Relaxed structures: GaSb/AlAs0.5Sb0.5 on AlAs0.25Sb0.75(001)

Each layer is strained to the substrate's lattice, and an alloy is one quasirandom cell.

A superlattice of the two layers (Al24As14Ga24Sb34), relaxed in r2SCAN:
96
Lattice="8.5418 0 0 0 8.5418 0 0 0 35.8541" pbc="T T T"
Ga 8.518 0.01 0.704
Ga 4.269 4.176 0.725
Ga 0 4.262 0.674
Ga 4.295 0.088 0.762
Sb 2.122 0.016 2.259
Sb 6.42 0.019 2.303
Sb 2.123 4.251 2.256
Sb 6.417 4.253 2.257
Ga 2.11 2.133 3.829
Ga 6.43 2.148 3.845
Ga 2.137 6.405 3.793
Ga 6.405 6.396 3.807
Sb 0.003 2.139 5.406
Sb 4.267 2.139 5.363
Sb 0.003 6.402 5.359
Sb 4.268 6.403 5.36
Ga 4.271 0 6.915
Ga 0.002 4.282 6.935
Ga 4.269 4.271 6.92
Ga 0 8.531 6.93
Sb 2.139 4.274 8.478
Sb 6.403 4.274 8.479
Sb 2.138 8.538 8.478
Sb 6.403 8.538 8.478
Ga 2.136 2.138 10.027
Ga 6.406 2.135 10.033
Ga 2.137 6.404 10.031
Ga 6.405 6.406 10.037
Sb 0.004 2.139 11.586
Sb 4.267 2.139 11.586
Sb 0.004 6.403 11.587
Sb 4.267 6.402 11.583
Ga 0.014 0 13.134
Ga 4.272 4.274 13.145
Ga 4.259 8.538 13.127
Ga 0 4.271 13.151
Sb 2.14 4.275 14.705
Sb 6.402 4.275 14.703
Sb 2.141 8.538 14.706
Sb 6.403 8.538 14.653
Ga 6.392 2.108 16.216
Ga 6.408 6.434 16.234
Ga 2.15 2.138 16.255
Ga 2.137 6.404 16.273
Sb 4.29 2.119 17.812
Sb 8.523 2.116 17.76
Sb 4.292 6.425 17.813
Sb 8.524 6.424 17.81
Al 8.439 4.245 19.318
Al 4.276 0.001 19.423
Al 8.535 0.025 19.39
Al 4.385 4.272 19.355
As 2.117 0.022 20.757
As 6.423 0.015 20.755
Sb 2.124 4.26 20.788
As 6.429 4.253 20.778
Al 6.419 2.118 22.142
Al 6.49 6.418 22.081
Al 2.129 2.019 22.243
Al 2.033 6.534 22.185
As 4.308 2.085 23.533
As 8.51 2.099 23.537
As 8.498 6.448 23.549
Sb 4.296 6.435 23.597
Al 8.53 4.265 24.836
Al 8.437 0.013 24.946
Al 4.276 4.126 24.952
Al 4.392 0.126 25.063
Sb 2.106 0.04 26.463
As 6.453 0.052 26.451
Sb 2.094 4.224 26.461
Sb 6.442 4.239 26.468
Al 6.415 6.541 27.852
Al 6.522 2.02 27.973
Al 2.135 6.405 27.974
Al 2.001 2.127 28.096
Sb 4.303 2.1 29.479
As 8.489 2.089 29.495
Sb 4.318 6.448 29.485
Sb 8.501 6.436 29.486
Al 8.415 4.149 30.886
Al 8.528 0.106 31.003
Al 4.417 4.267 30.996
Al 4.277 0.011 31.111
As 2.094 0.045 32.396
As 6.442 0.032 32.41
Sb 2.107 4.245 32.35
As 6.456 4.233 32.415
Al 6.528 6.413 33.7
Al 6.419 2.122 33.808
Al 2 6.51 33.757
Al 2.129 2.052 33.867
Sb 4.279 6.42 35.141
As 4.287 2.114 35.166
As 8.529 2.118 35.176
As 8.521 6.426 35.18
